Relaxed crystal structures

Ti4Cu8Zn3Al (Pm-3m), relaxed in r2SCAN:
{"group": "Pm-3m", "cell": {"a": 5.944}, "sites": [["Al", "1a", 0, 0, 0], ["Zn", "3c", 0, 0.5, 0.5], ["Ti", "1b", 0.5, 0.5, 0.5], ["Ti", "3d", 0.5, 0, 0], ["Cu", "8g", 0.2499, 0.2499, 0.2499]]}

Ti4Cu8Al3Sn (Pm-3m), relaxed in r2SCAN:
{"group": "Pm-3m", "cell": {"a": 6.041}, "sites": [["Sn", "1a", 0, 0, 0], ["Al", "3c", 0, 0.5, 0.5], ["Ti", "1b", 0.5, 0.5, 0.5], ["Ti", "3d", 0.5, 0, 0], ["Cu", "8g", 0.2586, 0.2586, 0.2586]]}

Ti4Cu9Zn3 (Pm-3m), relaxed in r2SCAN:
{"group": "Pm-3m", "cell": {"a": 5.916}, "sites": [["Cu", "1a", 0, 0, 0], ["Zn", "3c", 0, 0.5, 0.5], ["Ti", "1b", 0.5, 0.5, 0.5], ["Ti", "3d", 0.5, 0, 0], ["Cu", "8g", 0.2488, 0.2488, 0.2488]]}

Ti4Cu11Zn (Pm-3m), relaxed in r2SCAN:
{"group": "Pm-3m", "cell": {"a": 5.881}, "sites": [["Zn", "1a", 0, 0, 0], ["Cu", "3c", 0, 0.5, 0.5], ["Ti", "1b", 0.5, 0.5, 0.5], ["Ti", "3d", 0.5, 0, 0], ["Cu", "8g", 0.2512, 0.2512, 0.2512]]}

Ti4Cu8Al3Sb (Pm-3m), relaxed in r2SCAN:
{"group": "Pm-3m", "cell": {"a": 6.049}, "sites": [["Sb", "1a", 0, 0, 0], ["Al", "3c", 0, 0.5, 0.5], ["Ti", "1b", 0.5, 0.5, 0.5], ["Ti", "3d", 0.5, 0, 0], ["Cu", "8g", 0.2597, 0.2597, 0.2597]]}

Ti4Cu8In3Al (Pm-3m), relaxed in r2SCAN:
{"group": "Pm-3m", "cell": {"a": 6.148}, "sites": [["Al", "1a", 0, 0, 0], ["In", "3c", 0, 0.5, 0.5], ["Ti", "1b", 0.5, 0.5, 0.5], ["Ti", "3d", 0.5, 0, 0], ["Cu", "8g", 0.2381, 0.2381, 0.2381]]}

Ti5Cu8Zn3 (Pm-3m), relaxed in PBEsol:
{"group": "Pm-3m", "cell": {"a": 5.961}, "sites": [["Ti", "1a", 0, 0, 0], ["Zn", "3c", 0, 0.5, 0.5], ["Ti", "1b", 0.5, 0.5, 0.5], ["Ti", "3d", 0.5, 0, 0], ["Cu", "8g", 0.254, 0.254, 0.254]]}

Ti5Cu8Al3 (Pm-3m), relaxed in r2SCAN:
{"group": "Pm-3m", "cell": {"a": 6.023}, "sites": [["Ti", "1a", 0, 0, 0], ["Al", "3c", 0, 0.5, 0.5], ["Ti", "1b", 0.5, 0.5, 0.5], ["Ti", "3d", 0.5, 0, 0], ["Cu", "8g", 0.2573, 0.2573, 0.2573]]}

Ti5Cu8Zn3 (Pm-3m), relaxed in r2SCAN:
{"group": "Pm-3m", "cell": {"a": 5.997}, "sites": [["Ti", "1a", 0, 0, 0], ["Zn", "3c", 0, 0.5, 0.5], ["Ti", "1b", 0.5, 0.5, 0.5], ["Ti", "3d", 0.5, 0, 0], ["Cu", "8g", 0.2553, 0.2553, 0.2553]]}

ScTi4Cu8Zn3 (Pm-3m), relaxed in PBEsol:
{"group": "Pm-3m", "cell": {"a": 6.004}, "sites": [["Sc", "1a", 0, 0, 0], ["Zn", "3c", 0, 0.5, 0.5], ["Ti", "1b", 0.5, 0.5, 0.5], ["Ti", "3d", 0.5, 0, 0], ["Cu", "8g", 0.2562, 0.2562, 0.2562]]}

HfTi4Cu8Al3 (Pm-3m), relaxed in PBEsol:
{"group": "Pm-3m", "cell": {"a": 6.042}, "sites": [["Hf", "1a", 0, 0, 0], ["Al", "3c", 0, 0.5, 0.5], ["Ti", "1b", 0.5, 0.5, 0.5], ["Ti", "3d", 0.5, 0, 0], ["Cu", "8g", 0.26, 0.26, 0.26]]}

Ti5Cu8Ga3 (Pm-3m), relaxed in r2SCAN:
{"group": "Pm-3m", "cell": {"a": 6.012}, "sites": [["Ti", "1a", 0, 0, 0], ["Ga", "3c", 0, 0.5, 0.5], ["Ti", "1b", 0.5, 0.5, 0.5], ["Ti", "3d", 0.5, 0, 0], ["Cu", "8g", 0.2563, 0.2563, 0.2563]]}

Ti5Cu8Ga3 (Pm-3m), relaxed in PBEsol:
{"group": "Pm-3m", "cell": {"a": 5.979}, "sites": [["Ti", "1a", 0, 0, 0], ["Ga", "3c", 0, 0.5, 0.5], ["Ti", "1b", 0.5, 0.5, 0.5], ["Ti", "3d", 0.5, 0, 0], ["Cu", "8g", 0.2551, 0.2551, 0.2551]]}

Ti5Cu8Ga3 (P4/mmm), relaxed in r2SCAN:
{"group": "P4/mmm", "cell": {"a": 2.805, "c": 27.82}, "sites": [["Ga", "1a", 0, 0, 0], ["Ti", "2h", 0.5, 0.5, 0.071], ["Ga", "2g", 0, 0, 0.1419], ["Ti", "2h", 0.5, 0.5, 0.213], ["Cu", "2g", 0, 0, 0.2776], ["Cu", "2h", 0.5, 0.5, 0.3305], ["Cu", "2g", 0, 0, 0.383], ["Cu", "2h", 0.5, 0.5, 0.4358], ["Ti", "1b", 0, 0, 0.5]]}

Ti5Cu8Ga3 (Pmmm), relaxed in r2SCAN:
{"group": "Pmmm", "cell": {"a": 4.143, "b": 6.272, "c": 8.353}, "sites": [["Ti", "1a", 0, 0, 0], ["Ti", "1c", 0, 0, 0.5], ["Ti", "1e", 0, 0.5, 0], ["Ti", "2t", 0.5, 0.5, 0.2381], ["Cu", "2o", 0.5, 0.2231, 0], ["Cu", "2p", 0.5, 0.2586, 0.5], ["Cu", "4u", 0, 0.241, 0.2548], ["Ga", "1g", 0, 0.5, 0.5], ["Ga", "2s", 0.5, 0, 0.2576]]}
